Relaxed surfaces of Al2SbGa4As5 (P3m1)

Miller indices refer to the conventional cell with roughly a = 4.0 Å, c = 20.0 Å. A slab's termination, or an adsorbate's site, needn't be the most stable one. Unless it was free, the lattice is the bulk crystal's, which may come from another functional.

A (10-10) slab (6 Al, 15 As, 12 Ga and 3 Sb atoms), relaxed in r2SCAN+rVV10 with the first 12 atoms held:
36
Lattice="4.0385 0 0 0 20.0018 0 0 0 22.4407" pbc="T T F"
Al 0 0.007 10.637
Sb 0 2.666 10.637
Ga 0 6.947 10.637
As 0 9.406 10.637
Ga 0 13.482 10.637
As 0 15.942 10.637
Ga 2.019 3.702 11.803
As 2.019 6.144 11.803
Ga 2.019 10.213 11.803
As 2.019 12.673 11.803
Al 2.019 16.742 11.803
As 2.019 19.208 11.803
Sb 2.019 2.84 6.59
As 2.019 9.506 6.995
As 2.019 16.102 7
Al 2.019 0.479 7.641
Ga 2.019 7.265 7.713
Ga 2.019 13.872 7.715
Ga 0 3.497 8.128
As 0 6.033 8.306
Ga 0 10.116 8.271
As 0 12.639 8.3
Al 0 16.707 8.271
As 0 19.245 8.273
As 2.019 9.372 14.133
As 2.019 15.904 14.143
Ga 2.019 6.857 14.175
Ga 2.019 13.389 14.166
Al 2.019 19.914 14.198
Sb 2.019 2.64 14.278
Ga 0 10.584 14.735
Al 0 17.119 14.736
Ga 0 4.066 14.919
As 0 6.34 15.488
As 0 12.815 15.463
As 0 19.338 15.481

A (11-20) slab (12 Al, 30 As, 24 Ga and 6 Sb atoms), relaxed in r2SCAN+rVV10:
72
Lattice="6.9949 0 0 0 20.0018 0 0 0 24.3762" pbc="T T F"
Sb 2.119 2.666 6.508
As 4.726 6.149 6.988
As 2.232 9.444 7.026
As 4.77 12.68 7.044
As 2.242 15.934 7.004
As 4.771 19.218 6.994
Ga 4.244 3.827 7.397
Al 2.695 0.291 7.558
Ga 2.675 7.185 7.668
Ga 4.314 10.424 7.704
Ga 2.693 13.691 7.694
Al 4.293 16.975 7.68
Ga 1.26 3.597 8.853
Sb 5.842 2.63 9.054
Ga 5.775 6.844 9.104
Ga 1.202 10.155 9.136
Ga 5.792 13.436 9.141
Al 1.219 16.706 9.091
As 1.173 19.194 9.142
Al 5.808 19.951 9.088
As 1.134 6.049 9.157
As 5.865 9.323 9.207
As 1.134 12.624 9.217
As 5.867 15.912 9.202
Sb 2.317 2.631 11.051
Ga 4.702 3.616 11.196
As 4.657 6.064 11.168
Ga 2.317 6.853 11.199
As 2.338 9.327 11.167
Ga 4.672 10.143 11.219
As 4.658 12.617 11.178
Ga 2.331 13.446 11.218
As 2.352 15.916 11.154
Al 4.69 16.719 11.222
As 4.684 19.191 11.168
Al 2.339 19.969 11.185
Ga 1.205 3.616 13.18
As 1.16 6.064 13.209
Ga 5.814 6.853 13.177
As 5.835 9.327 13.21
Ga 1.175 10.143 13.158
As 1.161 12.617 13.198
Ga 5.828 13.446 13.158
As 5.849 15.916 13.222
Al 1.192 16.719 13.154
As 1.186 19.191 13.208
Al 5.836 19.969 13.191
Sb 5.814 2.631 13.325
As 4.632 6.049 15.219
As 2.367 9.323 15.169
Ga 4.7 10.155 15.241
As 4.631 12.624 15.159
Ga 2.294 13.436 15.235
As 2.37 15.912 15.175
As 4.67 19.194 15.234
Sb 2.345 2.63 15.323
Ga 2.277 6.844 15.273
Al 4.716 16.706 15.285
Al 2.31 19.951 15.288
Ga 4.757 3.597 15.523
Ga 6.173 7.185 16.708
Ga 0.816 10.424 16.673
Ga 6.191 13.691 16.682
Al 0.795 16.975 16.697
Al 6.192 0.291 16.818
Ga 0.746 3.827 16.979
As 1.272 12.68 17.332
As 1.229 6.149 17.388
As 5.729 9.444 17.35
As 5.739 15.934 17.372
As 1.274 19.218 17.382
Sb 5.616 2.666 17.868

A (11-21) slab (12 Al, 30 As, 24 Ga and 6 Sb atoms), relaxed in r2SCAN+rVV10 with the first 26 atoms held:
72
Lattice="6.9949 0 0 3.4974 20.1035 0 0 0 26.2301" pbc="T T F"
Sb 5.829 2.044 11.054
Ga 1.166 3.075 11.158
As 1.166 5.505 11.403
Ga 5.829 6.303 11.484
As 5.829 8.75 11.731
Ga 8.161 9.553 11.812
As 8.161 12 12.059
Ga 5.829 12.805 12.14
As 5.829 15.253 12.387
Al 8.161 16.049 12.468
As 8.161 18.503 12.716
Al 5.829 19.299 12.796
Sb 2.332 1.841 13.063
Ga 4.663 2.872 13.167
As 4.663 5.302 13.412
Ga 2.332 6.1 13.493
As 2.332 8.548 13.74
Ga 4.663 9.35 13.821
As 4.663 11.797 14.068
Ga 2.332 12.602 14.149
As 9.327 15.05 14.397
Al 4.663 15.846 14.477
As 4.663 18.3 14.725
Al 9.327 19.096 14.805
Sb 5.829 1.638 15.072
Ga 1.166 2.67 15.176
As 1.11 5.859 7.299
As 5.694 9.292 7.596
Ga 7.164 3.685 7.891
As 8.263 12.484 7.935
Ga 6.134 6.992 8.039
As 5.727 15.721 8.242
Ga 7.788 10.178 8.357
As 8.282 18.983 8.557
Ga 6.183 13.413 8.68
Sb 2.356 2.346 8.762
Ga 4.887 3.291 8.923
Al 7.793 16.673 8.994
Al 6.175 19.878 9.245
As 4.588 5.708 9.419
Ga 2.231 6.464 9.414
As 2.345 8.922 9.731
Ga 4.687 9.749 9.782
As 4.617 12.2 10.082
Ga 2.281 13.008 10.108
As 9.36 15.462 10.394
Al 4.716 16.238 10.413
As 4.638 18.707 10.704
Al 9.287 19.494 10.746
As 1.132 5.094 15.397
Ga 5.761 5.845 15.574
As 5.863 8.316 15.709
Ga 8.2 9.112 15.86
As 8.13 11.574 16.041
Ga 5.799 12.381 16.179
As 5.89 14.842 16.363
Al 8.227 15.663 16.542
As 8.203 18.151 16.78
Al 5.837 18.915 16.869
Ga 2.747 5.964 17
Sb 2.21 1.476 17.319
Ga 4.305 9.238 17.321
Ga 4.845 2.527 17.39
Ga 2.696 12.502 17.65
As 4.817 4.981 17.661
As 2.239 8.15 17.859
Al 4.325 15.726 17.988
As 4.767 11.423 18.189
Al 9.919 19.097 18.287
As 9.241 14.67 18.539
As 4.879 17.856 18.874
Sb 6.778 1.517 19.039

A (10-11) slab (12 Al, 30 As, 24 Ga and 6 Sb atoms), relaxed in r2SCAN+rVV10 with the first 28 atoms held:
72
Lattice="8.077 0 0 2.0192 20.3053 0 0 0 24.4307" pbc="T T F"
As 4.038 18.52 10.4
As 8.077 18.52 10.4
Ga 4.038 6.04 10.585
Ga 8.077 6.04 10.585
As 4.038 8.463 11.009
As 8.077 8.463 11.009
Ga 2.019 2.643 11.175
Ga 6.058 2.643 11.175
As 2.019 5.048 11.595
As 6.058 5.048 11.595
Ga 4.038 12.477 11.711
Ga 8.077 12.477 11.711
As 4.038 14.901 12.135
As 8.077 14.901 12.135
Ga 2.019 9.056 12.296
Ga 6.058 9.056 12.296
As 2.019 11.479 12.72
As 6.058 11.479 12.72
Al 4.038 18.907 12.835
Al 8.077 18.907 12.835
Sb 2.019 1.22 13.293
Sb 6.058 1.22 13.293
Al 2.019 15.488 13.421
Al 6.058 15.488 13.421
As 2.019 17.917 13.846
As 6.058 17.917 13.846
Ga 2.019 5.437 14.03
Ga 6.058 5.437 14.03
Ga 8.171 3.193 6.875
As 6.034 9.226 7.441
As 1.997 9.338 7.425
Ga 2.607 3.462 7.756
Ga 6.077 6.896 7.778
Ga 1.992 7.024 7.776
As 3.969 5.634 8.11
As 8.106 5.6 8.12
As 2.017 15.689 8.564
As 6.055 15.703 8.561
Ga 4.018 9.599 8.812
Ga 8.056 9.599 8.811
Ga 2.013 13.365 8.888
Ga 6.052 13.382 8.893
As 4.039 12.073 9.267
As 8.063 12.072 9.266
Sb 8.069 2.075 9.531
Sb 4.066 1.994 9.596
Al 4.036 16.023 9.931
Al 8.075 16.017 9.931
Al 2.024 19.823 9.987
Al 6.047 19.758 10.011
As 2.022 7.883 14.463
As 6.052 7.884 14.461
Ga 8 2.41 14.624
Ga 4.016 2.225 14.763
As 4.04 4.627 15.2
As 8.072 4.706 15.225
Ga 2.014 11.825 15.174
Ga 6.074 11.824 15.174
Ga 4.039 8.975 15.265
Ga 8.076 8.963 15.259
As 2.014 14.307 15.596
As 6.105 14.307 15.593
Sb 0.919 0.567 16.262
Al 2.147 18.245 16.312
Al 6.016 18.388 16.324
As 8.082 11.03 16.364
As 4.043 11.055 16.353
Al 4.064 15.371 16.364
Al 8.099 15.5 16.364
Sb 3.61 0.71 16.955
As 8.112 17.608 17.411
As 4.094 17.385 17.524
